Relaxed structures from a DFT study of these cases:
- MoCl5 adsorbed on a full inhibitor layer of ethanol (bound by EtOH + OH* → C2H5O* + H2O; 3.4 per nm²) on amorphous MoO3 with 4.1 OH per nm² (a model of molybdenum's native oxide)
- the reaction [C2H5O]* + MoCl5 → Cl* + [C2H5O]MoCl4 at a full inhibitor layer of ethanol (bound by EtOH + OH* → C2H5O* + H2O; 3.4 per nm²) on amorphous MoO3 with 4.1 OH per nm² (a model of molybdenum's native oxide)
- the reaction O-H* + MoCl5 → O-MoCl4* + HCl at a full inhibitor layer of ethanol (bound by EtOH + OH* → C2H5O* + H2O; 3.4 per nm²) on amorphous MoO3 with 4.1 OH per nm² (a model of molybdenum's native oxide)
- MoCl5 adsorbed on a full inhibitor layer of ethanol (bound by EtOH + OH* → C2H5O* + H2O; 3.4 per nm²), less one molecule per cell, on amorphous MoO3 with 4.1 OH per nm² (a model of molybdenum's native oxide)
- the reaction O-H* + MoCl5 → O-MoCl4* + HCl at a full inhibitor layer of ethanol (bound by EtOH + OH* → C2H5O* + H2O; 3.4 per nm²), less one molecule per cell, on amorphous MoO3 with 4.1 OH per nm² (a model of molybdenum's native oxide)
- the reaction [C2H5O]* + MoCl5 → Cl* + [C2H5O]MoCl4 at a full inhibitor layer of ethanol (bound by EtOH + OH* → C2H5O* + H2O; 3.4 per nm²), less one molecule per cell, on amorphous MoO3 with 4.1 OH per nm² (a model of molybdenum's native oxide)
- the reaction MoCl5 → MoCl4* + Cl* at a full inhibitor layer of ethanol (bound by EtOH + OH* → C2H5O* + H2O; 3.4 per nm²), less one molecule per cell, on amorphous MoO3 with 4.1 OH per nm² (a model of molybdenum's native oxide)

They can include metastable forms and reference structures, such as a clean host or a free molecule. Learned potentials proposed many of the starting structures, and made any amorphous part.

A slab (C8H22Mo24O75), relaxed in r2SCAN+rVV10 with the first 43 atoms held:
129
Lattice="13 0 0 -6.5 11.2583 0 0 0 27.5" pbc="T T F"
O -2.151 4.494 6
O -0.95 9.185 7.229
O 8.567 1.091 7.396
Mo -2.117 4.834 7.626
O -1.539 6.527 7.747
O 6.435 5.624 7.984
O 9.152 5.327 8.115
O -0.499 4.087 8.322
O 10.257 3.019 8.43
O 5.813 8.746 8.506
O 2.169 2.164 8.592
O 3.189 4.625 8.637
Mo -1.074 8.255 8.609
O 0.763 7.199 8.722
Mo 8.963 1.84 8.828
O 2.924 8.847 8.979
O 7.749 3.328 9.081
Mo 7.602 5.463 9.164
O -2.623 8.65 9.317
O 4.824 2.537 9.488
Mo 2.947 3.269 9.6
O 0.022 9.267 9.84
O 9.829 0.616 9.915
O -0.38 1.605 9.937
O 7.693 7.056 9.885
Mo 1.635 8.255 9.87
Mo -0.291 3.282 9.985
O -5.095 9.765 10.029
O 7.378 1.193 10.089
Mo 6.277 8.704 10.109
O -2.503 11.09 10.23
Mo 6.331 2.698 10.397
O 1.331 3.843 10.587
O 6.424 4.612 10.554
O -1.199 6.78 10.633
O 5.244 7.024 10.683
O 5.21 9.742 10.907
Mo -3.538 9.984 10.949
O 9.081 5.018 10.977
O -1.529 3.874 11.064
O 2.178 7.141 11.236
O 3.85 4.557 11.278
O 2.118 9.838 11.312
O 3.021 2.064 11.456
Mo 9.019 0.252 11.624
O 9.073 2.451 11.675
Mo 4.909 5.762 11.882
O -2.731 8.573 11.97
O 5.967 2.459 12.056
Mo 9.674 4.027 12.278
Mo -1.508 7.232 12.258
O -4.082 10.913 12.341
O 7.097 8.219 12.366
O 10.312 0.195 12.676
O 0.177 7.732 12.734
O 7.535 0.542 12.836
O -2.131 5.744 12.946
Mo 2.744 1.723 13.143
O 0.858 2.062 13.109
O 6.139 5.143 13.088
O 3.908 6.654 13.076
Mo 1.945 7.055 13.209
O 11.092 3.038 13.471
O 4.568 0.752 13.58
O 8.603 4.355 13.619
O 1.461 5.571 13.838
O 3.35 3.111 13.87
Mo 6.281 1.23 13.96
Mo 7.141 8.318 14.1
Mo -0.585 2.176 14.294
O -1.77 8.055 14.373
O 2.191 8.172 14.488
O 6.494 2.91 14.614
O -4.536 9.29 14.613
O 5.671 9.05 14.73
O 7.435 6.636 14.841
H -2.216 10.773 14.802
O 11.998 0.565 14.875
Mo 6.794 4.844 14.892
O 2.208 0.798 14.959
H 2.845 9.416 15.104
O 6.582 0.299 15.329
O 3.332 10.206 15.5
O 9.449 1.992 15.62
O -0.131 3.088 15.638
O 5.353 5.124 15.677
H -0.966 5.876 15.724
O -2.402 10.403 15.693
Mo -2.02 8.43 16.043
O 7.894 4.357 16.342
H -2.25 4.806 16.265
Mo 4.951 10.32 16.305
Mo -4.291 10.942 16.353
C -1.66 5.679 16.547
O -6.021 10.545 16.606
O -2.616 6.773 16.663
O -0.502 8.561 16.758
Mo 8.732 2.767 16.943
O -3.642 9.117 17.173
O 4.979 8.999 17.343
H 1.206 10.886 17.414
O 11.109 0.375 17.541
H 5.309 0.2 17.738
O 2.585 0.643 17.684
H -0.233 4.649 17.73
O 7.555 1.646 17.793
C -0.928 5.481 17.847
O 9.959 3.173 18.042
H 8.538 7.417 17.984
H -0.353 6.373 18.103
C 7.395 0.285 18.229
C -4.297 8.455 18.278
H 7.733 8.94 18.411
C 5.953 0.057 18.604
H -1.626 5.246 18.649
H -0.6 2.372 18.698
H 0.482 0.967 18.752
C 11.378 0.507 18.937
H -0.663 10.288 18.955
H 8.061 0.142 19.086
C -0.427 1.402 19.163
H 5.024 10.758 19.345
H 5.64 0.74 19.395
H 10.48 0.949 19.376
H -2.483 8.057 19.363
C -3.442 8.556 19.517
H -3.261 9.601 19.777
H -0.289 1.548 20.236
H -3.946 8.072 20.356

A slab (C8H22Mo24O75), relaxed in r2SCAN+rVV10 with the first 43 atoms held:
129
Lattice="13 0 0 -6.5 11.2583 0 0 0 27.5" pbc="T T F"
O -2.151 4.494 6
O -0.95 9.185 7.229
O 8.567 1.091 7.396
Mo -2.117 4.834 7.626
O -1.539 6.527 7.747
O 6.435 5.624 7.984
O 9.152 5.327 8.115
O -0.499 4.087 8.322
O 10.257 3.019 8.43
O 5.813 8.746 8.506
O 2.169 2.164 8.592
O 3.189 4.625 8.637
Mo -1.074 8.255 8.609
O 0.763 7.199 8.722
Mo 8.963 1.84 8.828
O 2.924 8.847 8.979
O 7.749 3.328 9.081
Mo 7.602 5.463 9.164
O -2.623 8.65 9.317
O 4.824 2.537 9.488
Mo 2.947 3.269 9.6
O 0.022 9.267 9.84
O 9.829 0.616 9.915
O -0.38 1.605 9.937
O 7.693 7.056 9.885
Mo 1.635 8.255 9.87
Mo -0.291 3.282 9.985
O -5.095 9.765 10.029
O 7.378 1.193 10.089
Mo 6.277 8.704 10.109
O -2.503 11.09 10.23
Mo 6.331 2.698 10.397
O 1.331 3.843 10.587
O 6.424 4.612 10.554
O -1.199 6.78 10.633
O 5.244 7.024 10.683
O 5.21 9.742 10.907
Mo -3.538 9.984 10.949
O 9.081 5.018 10.977
O -1.529 3.874 11.064
O 2.178 7.141 11.236
O 3.85 4.557 11.278
O 2.118 9.838 11.312
O 2.995 2.074 11.467
Mo 9.028 0.254 11.63
O 9.069 2.434 11.649
Mo 4.899 5.77 11.886
O -2.729 8.563 11.989
O 5.993 2.483 12.064
Mo 9.682 4.009 12.262
Mo -1.53 7.198 12.264
O 7.129 8.24 12.335
O -4.09 10.916 12.332
O 10.311 0.183 12.693
O 0.132 7.747 12.783
O 7.549 0.545 12.875
O -2.111 5.667 12.892
O 6.149 5.158 13.086
O 3.917 6.679 13.067
Mo 2.72 1.723 13.152
O 0.848 2.012 13.194
Mo 1.955 7.181 13.217
O 11.091 2.985 13.413
O 4.594 0.82 13.477
O 8.615 4.326 13.612
Mo 6.252 1.251 13.934
O 3.306 3.114 13.892
O 1.54 5.765 14.023
Mo 7.218 8.341 14.065
O 2.289 8.425 14.343
Mo -0.605 2.223 14.371
O -1.972 7.723 14.446
O -4.433 9.289 14.541
O 6.515 2.926 14.605
O 5.773 9.12 14.73
O 7.483 6.654 14.793
Mo 6.831 4.847 14.861
O 12.134 0.616 15.034
O 2.388 0.719 14.999
H 3 9.58 15.19
O 6.452 0.325 15.359
O -0.072 3.263 15.59
O 5.418 5.141 15.693
O 3.499 10.297 15.674
H -1.396 10.771 15.718
O -2.187 10.186 15.819
O 10.156 2.45 15.928
Mo -1.848 8.183 16.105
O 7.986 4.42 16.303
Mo -4.067 10.796 16.32
Mo 5.173 10.222 16.405
O -0.24 8.542 16.467
O -5.811 10.405 16.615
O -1.955 6.583 17.036
Mo 9.027 3.048 17.052
O -3.575 8.809 17.077
H 7.535 7.973 17.182
H 1.518 10.967 17.153
O 5.096 8.796 17.292
O 11.52 0.241 17.715
O 2.841 0.441 17.68
O 7.957 1.696 17.655
H -0.969 2.221 17.715
H -0.036 6.404 17.726
H -1.033 4.928 17.766
H 8.858 6.962 17.783
C -4.54 7.978 17.764
H 5.722 0.296 17.993
C 7.875 0.314 18.047
C -1.028 6.001 17.962
H 0.339 1.084 18.081
C -0.716 1.312 18.265
O 9.904 3.675 18.363
C 6.531 0.065 18.686
H 8.696 0.125 18.744
H -0.04 10.268 18.957
H -5.187 9.522 19.12
C -4.791 8.506 19.154
C -1.429 6.305 19.385
H 6.403 0.669 19.585
H -2.422 5.908 19.598
H -1.423 7.382 19.569
C 11.994 1.442 19.741
H 7.474 7.872 19.654
H -3.872 8.507 19.743
H 10.944 1.68 19.911
H -0.72 5.839 20.072
H -0.406 2.256 20.151
H 12.247 0.523 20.27

A slab (C8Cl4H21Mo25O75, net moment 1 μB), relaxed in r2SCAN+rVV10 with the first 43 atoms held:
133
Lattice="13 0 0 -6.5 11.2583 0 0 0 30" pbc="T T F"
O -2.151 4.494 6
O -0.95 9.185 7.229
O 8.567 1.091 7.396
Mo -2.117 4.834 7.626
O -1.539 6.527 7.747
O 6.435 5.624 7.984
O 9.152 5.327 8.115
O -0.499 4.087 8.322
O 10.257 3.019 8.43
O 5.813 8.746 8.506
O 2.169 2.164 8.592
O 3.189 4.625 8.637
Mo -1.074 8.255 8.609
O 0.763 7.199 8.722
Mo 8.963 1.84 8.828
O 2.924 8.847 8.979
O 7.749 3.328 9.081
Mo 7.602 5.463 9.164
O -2.623 8.65 9.317
O 4.824 2.537 9.488
Mo 2.947 3.269 9.6
O 0.022 9.267 9.84
O 9.829 0.616 9.915
O -0.38 1.605 9.937
O 7.693 7.056 9.885
Mo 1.635 8.255 9.87
Mo -0.291 3.282 9.985
O -5.095 9.765 10.029
O 7.378 1.193 10.089
Mo 6.277 8.704 10.109
O -2.503 11.09 10.23
Mo 6.331 2.698 10.397
O 1.331 3.843 10.587
O 6.424 4.612 10.554
O -1.199 6.78 10.633
O 5.244 7.024 10.683
O 5.21 9.742 10.908
Mo -3.538 9.984 10.949
O 9.081 5.018 10.977
O -1.529 3.874 11.064
O 2.178 7.141 11.236
O 3.85 4.557 11.278
O 2.118 9.838 11.312
O 2.945 2.073 11.527
Mo 9.042 0.243 11.636
O 9.119 2.43 11.674
Mo 4.913 5.762 11.889
O -2.725 8.57 11.98
O 5.991 2.478 12.061
Mo 9.702 4.03 12.246
Mo -1.527 7.2 12.268
O -4.109 10.901 12.332
O 7.07 8.169 12.377
O 10.316 0.175 12.718
O 0.117 7.736 12.796
O 7.549 0.532 12.852
O -2.103 5.651 12.881
O 6.169 5.136 13.101
O 3.939 6.652 13.076
Mo 2.707 1.682 13.213
Mo 1.958 7.147 13.239
O 0.778 1.958 13.258
O 11.196 3.067 13.394
O 4.574 0.829 13.487
O 8.649 4.322 13.612
Mo 6.257 1.213 13.932
O 3.231 3.087 13.966
O 1.535 5.732 14.054
Mo 7.169 8.305 14.098
Mo -0.59 2.348 14.432
O -2.024 7.692 14.428
O 2.285 8.369 14.351
O -4.466 9.245 14.485
O 6.587 2.869 14.593
O 5.693 9.128 14.748
Mo 6.877 4.797 14.856
O 7.443 6.647 14.855
O 2.34 0.657 15.016
O 12.204 0.622 15.147
O 6.447 0.266 15.335
O 0.102 3.464 15.47
O 5.471 4.995 15.718
H -1.418 10.745 15.718
O -2.2 10.156 15.822
O 3.482 10.463 15.765
O 10.563 2.632 15.858
Mo -1.817 8.156 16.085
Mo 5.108 10.433 16.141
O 8.121 4.366 16.24
O -0.199 8.542 16.334
Mo -4.088 10.733 16.368
O -5.785 10.259 16.663
Mo 9.252 3.037 16.917
O -1.869 6.576 17.049
O -3.561 8.752 17.049
O 8.264 1.553 17.2
O 4.951 8.617 17.242
H 1.417 10.809 17.223
Cl 2.97 6.021 17.372
H 0.142 6.277 17.373
H -0.897 4.839 17.473
H 7.551 8.089 17.522
H 8.827 6.868 17.639
O 2.797 0.403 17.716
O 11.494 0.024 17.772
C -0.809 5.891 17.752
C -4.425 7.908 17.853
C 7.987 0.353 17.957
H 5.87 0.736 18.077
O 9.913 3.576 18.371
Mo 4.288 7.571 18.443
H 0.129 1.036 18.46
H 8.85 0.174 18.601
C 6.711 0.524 18.738
Cl 5.834 5.857 18.71
C 12.4 0.313 18.843
Cl 2.285 8.534 19.109
H 6.436 10.649 19.081
C -0.93 6.085 19.241
C -4.254 8.235 19.314
H 0.007 10.851 19.27
H 6.797 1.328 19.471
H -0.805 7.136 19.508
H -4.478 9.286 19.506
H -1.891 5.723 19.607
H -3.231 8.034 19.636
H -0.135 5.522 19.734
H 11.092 1.752 19.771
H 8.063 7.624 19.906
C 11.629 0.839 20.027
H 10.927 0.087 20.39
Cl 5.108 8.356 20.471
H 12.33 1.067 20.832

A slab (C8H22Mo24O75), relaxed in r2SCAN+rVV10 with the first 43 atoms held:
129
Lattice="13 0 0 -6.5 11.2583 0 0 0 27.5" pbc="T T F"
O -2.151 4.494 6
O -0.95 9.185 7.229
O 8.567 1.091 7.396
Mo -2.117 4.834 7.626
O -1.539 6.527 7.747
O 6.435 5.624 7.984
O 9.152 5.327 8.115
O -0.499 4.087 8.322
O 10.257 3.019 8.43
O 5.813 8.746 8.506
O 2.169 2.164 8.592
O 3.189 4.625 8.637
Mo -1.074 8.255 8.609
O 0.763 7.199 8.722
Mo 8.963 1.84 8.828
O 2.924 8.847 8.979
O 7.749 3.328 9.081
Mo 7.602 5.463 9.164
O -2.623 8.65 9.317
O 4.824 2.537 9.488
Mo 2.947 3.269 9.6
O 0.022 9.267 9.84
O 9.829 0.616 9.915
O -0.38 1.605 9.937
O 7.693 7.056 9.885
Mo 1.635 8.255 9.87
Mo -0.291 3.282 9.985
O -5.095 9.765 10.029
O 7.378 1.193 10.089
Mo 6.277 8.704 10.109
O -2.503 11.09 10.23
Mo 6.331 2.698 10.397
O 1.331 3.843 10.587
O 6.424 4.612 10.554
O -1.199 6.78 10.633
O 5.244 7.024 10.683
O 5.21 9.742 10.907
Mo -3.538 9.984 10.949
O 9.081 5.018 10.977
O -1.529 3.874 11.064
O 2.178 7.141 11.236
O 3.85 4.557 11.278
O 2.118 9.838 11.312
O 3.026 2.061 11.462
Mo 9.02 0.251 11.624
O 9.075 2.458 11.7
Mo 4.901 5.766 11.882
O -2.721 8.581 11.964
O 5.967 2.45 12.055
Mo 9.673 4.041 12.284
Mo -1.505 7.238 12.259
O 7.161 8.232 12.318
O -4.08 10.908 12.347
O 10.321 0.202 12.667
O 0.178 7.737 12.74
O 7.536 0.524 12.846
O -2.129 5.75 12.944
Mo 2.73 1.703 13.142
O 0.837 2.025 13.059
O 6.125 5.127 13.076
O 3.91 6.66 13.081
Mo 1.939 7.04 13.212
O 11.067 3.074 13.527
O 4.565 0.756 13.615
O 8.594 4.396 13.614
O 1.457 5.544 13.811
O 3.308 3.093 13.89
Mo 6.289 1.208 13.98
Mo 7.129 8.355 14.051
Mo -0.553 2.242 14.292
O -1.79 8.069 14.376
O 2.179 8.128 14.515
O 6.573 2.899 14.602
O -4.496 9.219 14.627
O 5.68 9.221 14.569
O 7.257 6.683 14.816
O 2.152 0.766 14.937
Mo 6.794 4.811 14.868
H -2.234 10.822 14.886
O 11.93 0.722 15.004
H 2.84 9.455 15.051
O 6.59 0.294 15.351
O 3.33 10.271 15.362
O -0.009 3.213 15.561
H -1.251 5.675 15.587
O 5.356 4.974 15.704
O -2.442 10.434 15.763
Mo -2.105 8.431 16.042
Mo 4.925 10.247 16.249
O 7.983 4.533 16.298
H -2.477 4.743 16.45
Mo -4.344 10.948 16.368
C -1.818 5.612 16.52
O -2.712 6.758 16.606
O 6.933 10.486 16.571
O -0.6 8.531 16.774
H 10.855 2.163 17.053
O 4.878 8.796 17.089
O -3.712 9.132 17.225
H 7.51 8.115 17.532
O 11.029 0.184 17.566
H -0.253 4.672 17.596
O 2.442 0.714 17.668
C -0.907 5.535 17.719
H 4.399 6.344 17.735
H -0.279 6.423 17.794
C 10.943 1.546 17.954
Mo 7.807 4.072 18.127
C -4.583 8.365 18.093
H 0.062 1.89 18.18
O 7.436 2.427 18.219
H -4.052 7.441 18.325
H 4.792 3.96 18.351
H 10.018 1.633 18.531
H -1.489 5.421 18.634
C -0.849 1.933 18.777
C 4.252 6.011 18.761
O 9.276 4.344 18.93
O 6.463 5.067 18.915
H 3.192 5.796 18.904
C 5.052 4.765 19.044
H -0.986 2.952 19.14
H -5.485 10.036 19.133
C -4.913 9.134 19.349
H 4.538 6.819 19.434
H 12.254 1.269 19.635
H -4.003 9.414 19.882
H 7.486 8.497 20
H 4.907 4.409 20.066

A slab (C8Cl5H22Mo25O75, net moment 1 μB), relaxed in r2SCAN+rVV10 with the first 43 atoms held:
135
Lattice="13 0 0 -6.5 11.2583 0 0 0 30" pbc="T T F"
O -2.151 4.494 6
O -0.95 9.185 7.229
O 8.567 1.091 7.396
Mo -2.117 4.834 7.626
O -1.539 6.527 7.747
O 6.435 5.624 7.984
O 9.152 5.327 8.115
O -0.499 4.087 8.322
O 10.257 3.019 8.43
O 5.813 8.746 8.506
O 2.169 2.164 8.592
O 3.189 4.625 8.637
Mo -1.074 8.255 8.609
O 0.763 7.199 8.722
Mo 8.963 1.84 8.828
O 2.924 8.847 8.979
O 7.749 3.328 9.081
Mo 7.602 5.463 9.164
O -2.623 8.65 9.317
O 4.824 2.537 9.488
Mo 2.947 3.269 9.6
O 0.022 9.267 9.84
O 9.829 0.616 9.915
O -0.38 1.605 9.937
O 7.693 7.056 9.885
Mo 1.635 8.255 9.87
Mo -0.291 3.282 9.985
O -5.095 9.765 10.029
O 7.378 1.193 10.089
Mo 6.277 8.704 10.109
O -2.503 11.09 10.23
Mo 6.331 2.698 10.397
O 1.331 3.843 10.587
O 6.424 4.612 10.554
O -1.199 6.78 10.633
O 5.244 7.024 10.683
O 5.21 9.742 10.908
Mo -3.538 9.984 10.949
O 9.081 5.018 10.977
O -1.529 3.874 11.064
O 2.178 7.141 11.236
O 3.85 4.557 11.278
O 2.118 9.838 11.312
O 3.046 2.077 11.477
Mo 9.035 0.251 11.631
O 9.085 2.44 11.659
Mo 4.898 5.772 11.874
O -2.727 8.566 11.981
O 5.997 2.487 12.069
Mo 9.687 4.017 12.267
Mo -1.538 7.193 12.269
O 7.137 8.232 12.264
O -4.061 10.934 12.331
O 10.333 0.178 12.672
O 0.116 7.71 12.825
O 7.578 0.563 12.883
O -2.105 5.658 12.901
O 0.891 2.049 13.123
O 6.188 5.2 13.05
O 3.913 6.648 13.072
Mo 2.768 1.73 13.166
Mo 1.932 7.064 13.213
O 11.076 2.975 13.472
O 4.638 0.792 13.59
O 8.62 4.342 13.619
O 3.372 3.12 13.901
O 1.508 5.578 13.877
Mo 6.331 1.304 13.981
Mo 7.188 8.37 13.994
Mo -0.564 2.165 14.303
O -2.1 7.775 14.447
O -4.527 9.399 14.44
O 2.255 8.182 14.46
O 6.537 3.005 14.642
O 5.692 9.059 14.62
Mo 6.855 4.941 14.818
O 7.541 6.702 14.76
H -2.068 10.851 14.812
O 12.027 0.574 14.913
O 2.296 0.779 14.973
H 2.876 9.462 15.205
O 6.605 0.45 15.402
O -0.112 3.104 15.632
O 5.422 5.218 15.635
O 3.404 10.224 15.575
O -2.297 10.387 15.645
O -0.062 8.892 15.813
Mo -1.672 8.454 15.982
Cl 9.392 2.02 16.102
Mo 5.062 10.162 16.327
Mo -4.192 10.817 16.296
H 4.662 2.632 16.414
O 7.953 4.554 16.354
O -5.925 10.371 16.529
H 0.419 5.275 16.588
H 1.115 6.89 16.877
O -3.567 8.938 16.926
O -1.592 7.016 17.13
O 5.047 8.729 17.194
C 0.624 6.035 17.342
H 7.615 8.034 17.271
Mo 7.878 3.061 17.437
C 4.795 2.639 17.5
O 11.413 0.162 17.635
H -3.953 7.057 17.638
O 2.629 0.459 17.682
C -4.388 8.054 17.723
O 6.095 3.185 17.782
H 3.796 4.51 17.816
H 4.8 1.609 17.87
H 2.768 3.07 17.936
O 7.55 1.069 18.039
H -0.695 2.624 18.118
H 1.315 5.616 18.078
C -0.64 6.453 18.051
C 3.748 3.483 18.179
H -1.149 5.601 18.51
H 0.191 0.334 18.615
Cl 1.929 9.198 18.642
Cl -1.146 9.962 18.638
C 12.14 0.589 18.789
O 8.677 3.564 18.806
H -0.442 7.204 18.821
C -1.04 2.072 18.995
H 10.915 2.314 19.187
C -4.462 8.506 19.16
H -4.867 9.517 19.235
Mo 0.818 11.122 19.247
H 3.878 3.467 19.261
H 11.763 0.004 19.633
H -3.477 8.496 19.626
H 7.881 7.834 19.716
H -0.453 2.384 19.861
Cl 9.06 0.246 20.706
Cl 5.963 0.826 20.839

A slab (C8H22Mo24O75), relaxed in r2SCAN+rVV10 with the first 43 atoms held:
129
Lattice="13 0 0 -6.5 11.2583 0 0 0 27.5" pbc="T T F"
O -2.151 4.494 6
O -0.95 9.185 7.229
O 8.567 1.091 7.396
Mo -2.117 4.834 7.626
O -1.539 6.527 7.747
O 6.435 5.624 7.984
O 9.152 5.327 8.115
O -0.499 4.087 8.322
O 10.257 3.019 8.43
O 5.813 8.746 8.506
O 2.169 2.164 8.592
O 3.189 4.625 8.637
Mo -1.074 8.255 8.609
O 0.763 7.199 8.722
Mo 8.963 1.84 8.828
O 2.924 8.847 8.979
O 7.749 3.328 9.081
Mo 7.602 5.463 9.164
O -2.623 8.65 9.317
O 4.824 2.537 9.488
Mo 2.947 3.269 9.6
O 0.022 9.267 9.84
O 9.829 0.616 9.915
O -0.38 1.605 9.937
O 7.693 7.056 9.885
Mo 1.635 8.255 9.87
Mo -0.291 3.282 9.985
O -5.095 9.765 10.029
O 7.378 1.193 10.089
Mo 6.277 8.704 10.109
O -2.503 11.09 10.23
Mo 6.331 2.698 10.397
O 1.331 3.843 10.587
O 6.424 4.612 10.554
O -1.199 6.78 10.633
O 5.244 7.024 10.683
O 5.21 9.742 10.907
Mo -3.538 9.984 10.949
O 9.081 5.018 10.977
O -1.529 3.874 11.064
O 2.178 7.141 11.236
O 3.85 4.557 11.278
O 2.118 9.838 11.312
O 3.035 2.062 11.468
Mo 9.022 0.251 11.625
O 9.069 2.456 11.699
Mo 4.895 5.77 11.883
O -2.727 8.579 11.964
O 5.966 2.444 12.054
Mo 9.669 4.039 12.285
Mo -1.506 7.239 12.259
O 7.145 8.235 12.33
O -4.08 10.907 12.35
O 10.322 0.2 12.668
O 0.176 7.747 12.731
O 7.539 0.518 12.853
O -2.13 5.752 12.946
Mo 2.734 1.691 13.143
O 0.849 2.018 13.064
O 6.119 5.126 13.075
O 3.912 6.673 13.081
Mo 1.945 7.082 13.216
O 11.06 3.076 13.518
O 4.571 0.736 13.614
O 8.586 4.398 13.609
O 3.321 3.068 13.912
O 1.471 5.605 13.867
Mo 6.288 1.201 13.98
Mo 7.117 8.359 14.061
Mo -0.549 2.26 14.287
O -1.778 8.064 14.379
O 2.193 8.217 14.474
O 6.554 2.897 14.598
O -4.488 9.198 14.632
O 5.673 9.24 14.59
O 7.227 6.689 14.818
Mo 6.781 4.808 14.867
H -2.217 10.774 14.908
O 2.172 0.742 14.953
O 11.96 0.747 15.015
H 2.82 9.551 15.081
O 6.589 0.306 15.367
O 3.32 10.349 15.415
O 0.003 3.253 15.537
O 5.353 4.96 15.723
H -1.211 5.673 15.679
O -2.427 10.395 15.787
Mo -2.142 8.371 16.046
H -2.582 4.703 16.224
O 7.992 4.534 16.272
Mo 4.932 10.235 16.268
Mo -4.334 10.92 16.377
C -1.938 5.545 16.487
O -2.822 6.703 16.529
O 6.945 10.454 16.572
O -0.665 8.401 16.839
H 4.724 2.464 16.85
O 4.804 8.785 17.095
O -3.723 9.103 17.235
H -0.354 1.636 17.539
H 10.972 2.228 17.547
H 7.505 8.068 17.531
O 11.189 0.202 17.602
O 2.45 0.683 17.685
H -0.583 4.494 17.739
C -1.253 5.352 17.818
C 5.009 2.397 17.906
C 11.656 1.493 17.983
O 6.428 2.63 17.966
Mo 7.631 4.012 18.063
H -0.65 6.223 18.075
C -4.601 8.336 18.103
H 4.863 1.369 18.237
H 4.371 4.403 18.385
H -4.069 7.419 18.351
H -1.98 5.163 18.608
H 3.171 3.133 18.669
C 4.231 3.381 18.74
O 9.063 3.465 18.788
O 7.046 5.343 18.93
H -5.534 10.006 19.116
C -4.955 9.111 19.347
C 11.691 1.604 19.487
H -0.982 2.607 19.762
H 4.531 3.326 19.788
H 12.387 0.88 19.912
H 10.698 1.444 19.906
H -4.057 9.403 19.894
H 7.438 8.47 19.988

A slab (C8Cl5H22Mo25O75, net moment 1 μB), relaxed in r2SCAN+rVV10 with the first 43 atoms held:
135
Lattice="13 0 0 -6.5 11.2583 0 0 0 30" pbc="T T F"
O -2.151 4.494 6
O -0.95 9.185 7.229
O 8.567 1.091 7.396
Mo -2.117 4.834 7.626
O -1.539 6.527 7.747
O 6.435 5.624 7.984
O 9.152 5.327 8.115
O -0.499 4.087 8.322
O 10.257 3.019 8.43
O 5.813 8.746 8.506
O 2.169 2.164 8.592
O 3.189 4.625 8.637
Mo -1.074 8.255 8.609
O 0.763 7.199 8.722
Mo 8.963 1.84 8.828
O 2.924 8.847 8.979
O 7.749 3.328 9.081
Mo 7.602 5.463 9.164
O -2.623 8.65 9.317
O 4.824 2.537 9.488
Mo 2.947 3.269 9.6
O 0.022 9.267 9.84
O 9.829 0.616 9.915
O -0.38 1.605 9.937
O 7.693 7.056 9.885
Mo 1.635 8.255 9.87
Mo -0.291 3.282 9.985
O -5.095 9.765 10.029
O 7.378 1.193 10.089
Mo 6.277 8.704 10.109
O -2.503 11.09 10.23
Mo 6.331 2.698 10.397
O 1.331 3.843 10.587
O 6.424 4.612 10.554
O -1.199 6.78 10.633
O 5.244 7.024 10.683
O 5.21 9.742 10.908
Mo -3.538 9.984 10.949
O 9.081 5.018 10.977
O -1.529 3.874 11.064
O 2.178 7.141 11.236
O 3.85 4.557 11.278
O 2.118 9.838 11.312
O 3.034 2.065 11.463
Mo 9.022 0.251 11.622
O 9.077 2.459 11.695
Mo 4.9 5.768 11.882
O -2.717 8.584 11.965
O 5.968 2.45 12.056
Mo 9.674 4.04 12.285
Mo -1.507 7.234 12.26
O 7.162 8.236 12.317
O -4.08 10.91 12.347
O 10.326 0.204 12.661
O 0.173 7.725 12.744
O 7.54 0.529 12.847
O -2.136 5.745 12.942
O 0.836 2.017 13.034
O 6.152 5.151 13.045
Mo 2.723 1.695 13.136
O 3.911 6.66 13.089
Mo 1.946 7.044 13.217
O 11.065 3.077 13.52
O 4.562 0.749 13.601
O 8.596 4.377 13.63
O 1.468 5.554 13.835
O 3.3 3.074 13.912
Mo 6.281 1.205 13.97
Mo 7.134 8.337 14.051
Mo -0.548 2.241 14.274
O -1.807 8.058 14.383
O 2.172 8.15 14.504
O 6.544 2.899 14.607
O -4.506 9.229 14.625
O 5.661 9.16 14.586
O 7.325 6.668 14.796
O 2.139 0.765 14.939
Mo 6.803 4.805 14.856
H -2.252 10.812 14.871
O 11.946 0.725 14.985
H 2.814 9.503 15.045
O 6.576 0.286 15.341
O 3.324 10.311 15.337
O 0.022 3.214 15.534
O 5.323 5.045 15.599
H -1.41 5.565 15.601
O -2.455 10.435 15.754
Mo -2.123 8.425 16.048
Mo 4.91 10.207 16.244
O 7.874 4.55 16.374
Mo -4.373 10.921 16.353
H -2.676 4.742 16.52
C -1.963 5.569 16.546
O 6.908 10.425 16.541
O -2.779 6.769 16.602
O -0.619 8.49 16.785
H 4.444 3.386 16.874
H 10.614 2.115 17.06
O 4.759 8.781 17.102
O -3.698 9.169 17.241
H 2.82 2.8 17.28
H 2.823 5.249 17.309
O 11.091 0.191 17.552
H -0.708 1.842 17.563
H 7.542 8.168 17.628
O 2.346 0.688 17.668
C 3.682 3.353 17.658
H -0.472 4.541 17.655
C -1.035 5.474 17.733
H -0.319 6.295 17.745
C 11.25 1.586 17.781
Cl 6.967 2.259 17.788
C 3.292 4.728 18.146
Mo 7.463 4.664 18.243
O 6.612 6.118 18.238
C -4.55 8.442 18.168
H -4.011 7.532 18.427
H 4.15 5.313 18.471
O 4.209 2.54 18.707
H -1.6 5.476 18.664
H 2.571 4.658 18.96
O 8.951 4.938 18.975
Cl -1.457 10.857 19.047
C 10.87 1.914 19.204
H -5.455 10.144 19.161
H 9.835 1.637 19.401
H 10.976 2.988 19.368
C -4.87 9.255 19.397
Mo 5.396 1.714 19.762
H 11.516 1.388 19.907
H -3.962 9.56 19.918
H 7.536 8.63 20.067
Cl 6.199 4.096 20.293
Cl 7.348 1.147 20.816
Cl 4.119 1.581 21.627
